Relaxed point defects in TiGeTe6 (C2/m)

Each is one defect in a periodic cell, named by the atoms that it adds and removes. Nearby atoms may have rearranged, and its site needn't be the most stable one. Unless it was free, the lattice is the bulk crystal's, which may come from another functional.

One interstitial Ga atom (GaGe10Te60Ti10, charge +3), relaxed in r2SCAN+rVV10:
81
Lattice="-7.1444 9.7897 0.0392 -7.1444 -9.7897 0.0392 -4.4565 0 17.0584" pbc="T T T"
Te -4.939 -3.915 0.303
Te -4.936 0.061 0.319
Te -12.093 1.886 0.346
Te -5.04 3.925 0.337
Te -12.165 -1.983 0.37
Te -6.269 -5.956 1.924
Te -6.265 -1.883 1.93
Te -6.374 1.975 2.024
Te -6.42 5.87 2.008
Te -13.509 -0.04 2.05
Ga -8.587 -3.941 2.316
Te -10.583 -5.871 3.046
Te -10.576 -1.979 3.05
Te -3.383 0.004 3.125
Te -10.529 1.936 3.159
Te -10.561 5.862 3.152
Te -7.051 -7.842 4.362
Te -7.053 0.003 4.379
Te -7.063 3.901 4.358
Te -7.058 7.844 4.363
Ti -12.088 -3.923 4.487
Ti -4.935 -1.95 4.469
Ti -12.083 0.019 4.513
Ti -4.94 1.918 4.479
Ti -12.083 3.89 4.506
Te -7.07 -3.921 4.558
Te -10.505 -5.878 5.912
Te -10.506 -1.968 5.915
Te -3.377 -0.015 5.943
Te -10.515 1.963 5.973
Te -10.525 5.867 5.967
Ge -12.963 -3.925 6.999
Ge -5.798 -1.949 6.999
Ge -12.968 0.001 7.019
Ge -5.825 1.947 6.988
Ge -12.943 3.895 7.035
Te -7.449 3.919 7.932
Te -7.422 -3.922 7.976
Te -14.589 -1.966 7.966
Te -7.443 -0.005 7.951
Te -14.591 1.956 7.984
Te -11.325 -3.919 9.192
Te -4.18 -1.947 9.189
Te -11.328 -0.007 9.207
Te -4.183 1.97 9.179
Te -11.321 3.904 9.223
Ge -5.807 3.923 10.128
Ge -5.781 -3.916 10.169
Ge -12.946 -1.959 10.162
Ge -5.814 0.012 10.158
Ge -12.958 1.956 10.19
Te -8.257 -5.87 11.196
Te -8.257 -1.951 11.197
Te -15.406 0.002 11.228
Te -8.266 1.962 11.2
Te -8.274 5.88 11.153
Ti -6.705 3.928 12.625
Ti -6.69 -3.908 12.652
Ti -13.849 -1.951 12.659
Ti -6.696 0.008 12.662
Ti -13.84 1.971 12.695
Te -11.698 -7.806 12.803
Te -11.709 -3.914 12.755
Te -11.701 -0.017 12.791
Te -11.696 3.905 12.766
Te -11.695 7.854 12.774
Te -8.337 5.886 13.895
Te -8.217 -5.856 14.009
Te -8.213 -1.954 14.011
Te -15.351 0.014 14.047
Te -8.204 1.968 14.017
Te -12.33 -5.934 15.061
Te -12.33 -1.855 15.063
Te -5.244 -0.03 15.102
Te -12.388 2.014 15.137
Te -12.372 5.892 15.118
Te -13.709 -3.902 16.794
Te -6.57 -1.973 16.777
Te -13.732 0.037 16.805
Te -6.562 1.946 16.773
Te -13.719 3.946 16.805

One interstitial Ga atom (GaGe10Te60Ti10, charge +1), relaxed in r2SCAN+rVV10:
81
Lattice="-7.1444 9.7897 0.0392 -7.1444 -9.7897 0.0392 -4.4565 0 17.0584" pbc="T T T"
Te -5.047 -0.007 0.336
Te -5.156 3.906 0.321
Te -5.031 -3.935 0.357
Te -12.195 -1.965 0.373
Te -12.168 1.966 0.39
Te -6.403 -5.892 2.028
Te -6.384 -1.987 2.01
Te -13.519 0.012 2.045
Te -6.421 1.918 2.031
Te -6.426 5.892 2.028
Te -10.62 -5.885 2.945
Te -3.424 -0.015 3.016
Te -10.565 -1.956 3.058
Te -10.559 1.957 3.093
Te -10.563 5.857 3.088
Te -7.052 -7.842 4.366
Ti -12.043 -3.923 4.449
Te -7.052 -3.914 4.367
Ti -4.9 -1.965 4.424
Te -7.045 -0.007 4.37
Ti -4.901 1.948 4.415
Te -7.048 3.915 4.361
Te -7.043 7.834 4.362
Ti -12.044 -0.008 4.464
Ti -12.064 3.907 4.487
Te -10.423 -5.88 5.809
Te -10.473 -1.972 5.902
Te -3.319 0.006 5.863
Te -10.488 1.951 5.937
Te -10.49 5.864 5.933
Ge -5.697 -1.893 6.933
Ge -5.793 1.961 6.935
Ge -12.929 -3.932 6.97
Ge -12.849 -0.073 6.971
Ge -12.914 3.913 7.002
Te -7.368 -3.849 7.92
Te -14.556 -1.971 7.932
Te -7.414 0.001 7.902
Te -7.412 3.917 7.917
Te -14.525 1.891 7.952
Ga -9.371 -5.875 8.565
Te -11.362 -3.847 9.22
Te -4.171 -1.962 9.2
Te -11.33 0.013 9.242
Te -4.22 1.89 9.182
Te -11.324 3.916 9.221
Ge -5.821 3.918 10.136
Ge -5.795 -3.921 10.168
Ge -13.039 -1.885 10.204
Ge -5.888 -0.068 10.167
Ge -12.956 1.974 10.202
Te -8.267 -1.964 11.239
Te -8.243 1.962 11.195
Te -8.252 5.873 11.204
Te -8.316 -5.866 11.322
Te -15.416 0.014 11.27
Ti -6.674 3.92 12.65
Ti -6.691 -3.911 12.687
Ti -13.843 -1.953 12.712
Ti -6.691 0.006 12.674
Ti -13.842 1.964 12.721
Te -11.684 -7.837 12.773
Te -11.69 -3.912 12.773
Te -11.699 -0.005 12.77
Te -11.69 3.911 12.778
Te -11.695 7.836 12.776
Te -8.177 1.97 14.043
Te -8.179 5.868 14.047
Te -8.165 -1.943 14.082
Te -15.322 0 14.116
Te -8.126 -5.869 14.186
Te -12.344 -5.87 15.113
Te -12.368 -1.973 15.13
Te -5.213 0.03 15.091
Te -12.324 1.931 15.106
Te -12.317 5.905 15.112
Te -6.574 1.969 16.744
Te -13.717 -3.93 16.787
Te -6.541 -1.956 16.762
Te -13.704 -0.001 16.802
Te -13.589 3.915 16.815

One interstitial Ga atom (GaGe10Te60Ti10, charge +2, atomic moments summing to 0.7 μB), relaxed in r2SCAN+rVV10:
81
Lattice="-7.1444 9.7897 0.0392 -7.1444 -9.7897 0.0392 -4.4565 0 17.0584" pbc="T T T"
Te -4.948 -3.912 0.308
Te -4.952 0.046 0.334
Te -5.052 3.918 0.334
Te -12.184 -1.978 0.372
Te -12.087 1.898 0.355
Te -6.277 -5.952 1.941
Te -6.279 -1.892 1.96
Te -6.373 1.969 2.039
Te -6.422 5.864 2.006
Te -13.508 -0.027 2.064
Ga -8.601 -3.95 2.307
Te -10.598 -5.884 3.068
Te -10.586 -1.979 3.069
Te -3.381 0.012 3.129
Te -10.556 5.865 3.145
Te -10.528 1.928 3.162
Te -7.051 -7.821 4.367
Te -7.054 -0.016 4.381
Te -7.073 3.904 4.364
Te -7.069 7.845 4.358
Ti -12.101 -3.924 4.487
Ti -4.915 -1.953 4.482
Ti -12.091 0.017 4.521
Ti -4.95 1.922 4.488
Ti -12.066 3.896 4.513
Te -7.019 -3.916 4.588
Te -10.516 -5.874 5.925
Te -10.516 -1.967 5.928
Te -3.365 -0.005 5.948
Te -10.509 1.957 5.979
Te -10.492 5.869 5.971
Ge -12.973 -3.922 6.996
Ge -5.776 -1.951 7.008
Ge -12.968 0.004 7.016
Ge -5.823 1.947 6.986
Ge -12.923 3.904 7.043
Te -7.437 -0.009 7.947
Te -7.45 3.916 7.938
Te -7.403 -3.917 7.978
Te -14.591 -1.961 7.969
Te -14.584 1.964 7.982
Te -11.339 -3.915 9.19
Te -4.162 -1.949 9.204
Te -11.329 0.001 9.204
Te -4.18 1.965 9.172
Te -11.307 3.907 9.238
Ge -5.813 3.917 10.124
Ge -5.777 -3.913 10.173
Ge -12.956 -1.949 10.158
Ge -5.808 0.006 10.151
Ge -12.957 1.964 10.186
Te -8.259 5.878 11.121
Te -8.255 -5.86 11.197
Te -8.249 -1.957 11.196
Te -15.41 0.013 11.218
Te -8.263 1.956 11.186
Ti -13.854 -1.944 12.648
Ti -6.709 3.923 12.614
Te -11.706 -3.913 12.747
Ti -6.679 -3.907 12.656
Ti -6.691 0.005 12.65
Ti -13.84 1.973 12.686
Te -11.7 -7.816 12.771
Te -11.702 -0.009 12.761
Te -11.693 3.903 12.778
Te -11.689 7.853 12.782
Te -8.307 5.887 13.903
Te -8.203 -5.856 14.02
Te -8.195 -1.953 14.021
Te -15.355 0.019 14.038
Te -8.2 1.96 14.011
Te -12.354 -1.892 15.05
Te -12.351 -5.912 15.052
Te -5.242 -0.009 15.092
Te -12.391 1.989 15.126
Te -12.369 5.888 15.124
Te -13.781 -3.905 16.712
Te -6.569 -1.962 16.769
Te -13.744 0.012 16.803
Te -6.584 1.958 16.769
Te -13.713 3.932 16.803
